Relaxed structures: Ima2 Ba2In2O5(100) on P-42m AgIn5Se8(001)

2 cells of Ba2In2O5(100) on 2 of AgIn5Se8(001), with [001] along [010]; the film is strained by −2.5% and −4.9% in the plane and +4.3% along its normal. The learned potential PET-MAD placed the film on the substrate, for up to three pairs of terminations. DFT then relaxed up to 6 Å on each side of the interface, with the rest of the substrate held and the rest of the film rigid, and the same atoms of each slab alone.

The interface (4 Ag, 24 Ba, 44 In, 60 O and 32 Se atoms), relaxed in r2SCAN+rVV10:
164
Lattice="0 5.8092 0 -11.6184 0 0 0 0 64" pbc="T T F"
Ag -0.003 0.003 7.574
Se -7.252 1.457 7.712
Se -4.375 4.37 7.707
Se -1.731 1.735 7.771
Se -9.887 4.085 7.77
In -5.807 2.91 9.213
In -8.605 0.021 9.269
In -11.617 2.909 9.316
In -3.013 5.795 9.266
Se -10.284 1.287 10.945
Se -1.339 4.527 10.944
Se -4.516 1.35 10.966
Se -7.105 4.465 10.968
In -8.714 2.905 12.278
In -2.905 2.905 12.278
Se -7.115 1.306 13.585
Se -1.306 1.306 13.585
Se -10.313 4.504 13.585
Se -4.504 4.504 13.585
In -8.714 0 15.266
In -2.905 0 15.266
In -5.809 2.905 15.266
In 0 2.905 15.266
Se -10.017 1.601 16.781
Se -4.208 1.601 16.781
Se -7.41 4.208 16.781
Se -1.601 4.208 16.781
Ag -5.809 0 18.144
Ag 0 0 18.144
Se -7.41 1.601 19.508
Se -1.601 1.601 19.508
Se -10.017 4.208 19.508
Se -4.208 4.208 19.508
In -8.714 0 21.023
In -2.905 0 21.023
In -5.809 2.905 21.023
In 0 2.905 21.023
Se -10.313 1.306 22.704
Se -4.504 1.306 22.704
Se -7.115 4.504 22.704
Se -1.306 4.504 22.704
In -8.714 2.905 24.011
In -2.905 2.905 24.011
Se -7.038 1.367 25.313
Se -1.142 1.467 25.371
Se -4.554 4.27 25.442
Se -10.401 4.176 25.478
In -2.729 5.612 26.562
In -8.809 5.786 26.601
In -6.186 2.56 27.524
In -0.416 2.488 27.76
Se -4.009 1.39 28.195
Se -7.222 4.766 28.366
Se -1.253 4.85 28.505
Se -10.018 1.119 28.56
O -6.679 1.948 29.466
O -1.066 1.945 29.643
In -8.478 2.846 29.773
In -2.751 3.048 29.853
Ag -5.189 0.132 30.017
O -8.877 2.959 31.715
O -3.103 3.025 31.803
O -5.8 5.477 31.92
O -11.525 5.56 32.017
Ba -11.59 2.802 32.215
Ba -5.808 2.837 32.259
Ba -8.81 5.706 32.283
Ba -2.711 5.765 32.298
O -7.229 1.389 34.06
O -1.414 1.418 34.111
O -7.293 4.285 34.118
In -11.591 5.701 34.14
In -5.791 5.706 34.11
O -4.318 1.347 34.158
O -10.124 1.361 34.239
O -1.498 4.296 34.178
In -8.69 2.81 34.331
In -2.901 2.824 34.311
O -4.364 4.248 34.358
O -10.13 4.251 34.359
Ba -5.829 2.819 36.115
Ba -0.019 2.819 36.115
Ba -8.657 5.729 36.119
Ba -2.848 5.729 36.119
O -8.486 2.727 36.595
O -2.676 2.727 36.595
O -6.023 5.612 36.601
O -0.213 5.612 36.601
In -11.289 0.094 38.558
In -5.479 0.094 38.558
O -10.943 2.162 38.559
O -5.133 2.162 38.559
In -9.017 2.995 38.558
In -3.208 2.995 38.558
O -9.364 5.064 38.559
O -3.554 5.064 38.559
O -8.482 2.722 40.518
O -2.673 2.722 40.518
O -6.024 5.609 40.515
O -0.214 5.609 40.515
Ba -5.83 2.823 41.003
Ba -0.021 2.823 41.003
Ba -8.656 5.728 40.998
Ba -2.847 5.728 40.998
O -10.163 1.37 42.802
O -4.353 1.37 42.802
O -10.127 4.279 42.808
O -4.317 4.279 42.808
In -8.695 2.805 42.908
In -2.886 2.805 42.908
In -11.6 5.711 42.91
In -5.79 5.711 42.91
O -7.224 1.373 43.011
O -1.415 1.373 43.011
O -7.256 4.272 43.014
O -1.447 4.272 43.014
Ba -11.562 2.825 44.821
Ba -5.752 2.825 44.821
Ba -8.733 5.724 44.816
Ba -2.924 5.724 44.816
O -8.927 2.707 45.302
O -3.118 2.707 45.302
O -11.39 5.632 45.296
O -5.581 5.632 45.296
In -6.113 0.09 47.259
In -0.303 0.09 47.259
O -6.459 2.16 47.26
O -0.65 2.16 47.26
In -8.384 2.999 47.26
In -2.575 2.999 47.26
O -8.038 5.067 47.261
O -2.229 5.067 47.261
O -8.928 2.705 49.216
O -3.119 2.705 49.216
O -11.387 5.627 49.22
O -5.577 5.627 49.22
Ba -11.561 2.824 49.699
Ba -5.752 2.824 49.699
Ba -8.735 5.728 49.704
Ba -2.926 5.728 49.704
O -7.252 1.361 51.499
O -1.443 1.361 51.499
In -8.692 2.809 51.481
In -2.883 2.809 51.481
O -7.256 4.258 51.487
O -1.447 4.258 51.487
O -10.128 1.379 51.727
O -4.319 1.379 51.727
O -10.1 4.271 51.694
O -4.291 4.271 51.694
In -11.594 5.714 51.764
In -5.785 5.714 51.764
Ba -8.626 5.714 53.502
Ba -2.817 5.714 53.502
Ba -5.826 2.826 53.697
Ba -0.017 2.826 53.697
O -5.971 5.678 53.851
O -0.162 5.678 53.851
O -8.488 2.82 54.153
O -2.679 2.82 54.153
In -9.113 2.803 56.047
In -3.304 2.803 56.047
O -10.982 2.782 56.439
O -5.173 2.782 56.439

The strained slab of Ima2 Ba2In2O5(100) alone (24 Ba, 24 In and 60 O atoms), relaxed in r2SCAN+rVV10:
108
Lattice="0 5.8092 0 -11.6184 0 0 0 0 40.32" pbc="T T F"
O -4.997 2.258 6.681
In -3.083 2.305 7.222
In -6.26 0.836 7.384
O -1.414 1.358 7.366
O -7.904 1.732 8.012
O -5.472 5.638 8.965
O -3.045 3.035 9.177
Ba -0.135 2.675 9.299
O -11.455 5.339 9.315
Ba -8.923 5.696 9.464
Ba -2.635 5.65 9.473
Ba -5.722 2.995 9.573
O -7.324 4.321 11.187
O -10.119 1.41 11.296
O -7.223 1.424 11.334
O -1.393 1.384 11.342
In -11.579 5.67 11.405
In -5.795 5.753 11.373
O -4.351 1.379 11.518
In -2.893 2.815 11.473
O -1.487 4.279 11.518
O -4.407 4.26 11.598
In -8.683 2.82 11.682
O -10.077 4.29 11.774
Ba -5.821 2.827 13.375
Ba -0.012 2.827 13.375
Ba -8.65 5.737 13.379
Ba -2.84 5.737 13.379
O -8.478 2.735 13.855
O -2.669 2.735 13.855
O -6.015 5.619 13.861
O -0.206 5.619 13.861
In -11.281 0.102 15.818
In -5.472 0.102 15.818
O -10.935 2.17 15.819
O -5.126 2.17 15.819
In -9.01 3.002 15.818
In -3.201 3.002 15.818
O -9.356 5.072 15.819
O -3.547 5.072 15.819
O -8.475 2.73 17.779
O -2.666 2.73 17.779
O -6.016 5.617 17.775
O -0.207 5.617 17.775
Ba -5.823 2.831 18.263
Ba -0.014 2.831 18.263
Ba -8.649 5.736 18.258
Ba -2.84 5.736 18.258
O -10.155 1.377 20.062
O -4.346 1.377 20.062
O -10.119 4.287 20.068
O -4.31 4.287 20.068
In -8.688 2.813 20.169
In -2.879 2.813 20.169
In -11.592 5.719 20.17
In -5.783 5.719 20.17
O -7.217 1.38 20.271
O -1.407 1.38 20.271
O -7.248 4.28 20.274
O -1.439 4.28 20.274
Ba -11.554 2.832 22.081
Ba -5.745 2.832 22.081
Ba -8.726 5.731 22.076
Ba -2.917 5.731 22.076
O -8.92 2.715 22.562
O -3.111 2.715 22.562
O -11.383 5.64 22.556
O -5.574 5.64 22.556
In -6.105 0.098 24.519
In -0.296 0.098 24.519
O -6.452 2.168 24.52
O -0.642 2.168 24.52
In -8.377 3.006 24.52
In -2.567 3.006 24.52
O -8.03 5.074 24.521
O -2.221 5.074 24.521
O -8.921 2.712 26.477
O -3.112 2.712 26.477
O -11.379 5.635 26.48
O -5.57 5.635 26.48
Ba -11.553 2.831 26.959
Ba -5.744 2.831 26.959
Ba -8.728 5.735 26.964
Ba -2.918 5.735 26.964
In -8.685 2.816 28.741
In -2.876 2.816 28.741
O -7.249 4.266 28.748
O -1.44 4.266 28.748
O -7.245 1.369 28.759
O -1.436 1.369 28.759
O -10.12 1.387 28.987
O -4.311 1.387 28.987
O -10.093 4.278 28.954
O -4.284 4.278 28.954
In -11.587 5.722 29.024
In -5.777 5.722 29.024
Ba -8.619 5.721 30.762
Ba -2.809 5.721 30.762
Ba -5.819 2.834 30.957
Ba -0.01 2.834 30.957
O -5.964 5.685 31.111
O -0.155 5.685 31.111
O -8.481 2.828 31.413
O -2.672 2.828 31.413
In -9.106 2.811 33.307
In -3.297 2.811 33.307
O -10.975 2.79 33.699
O -5.166 2.79 33.699
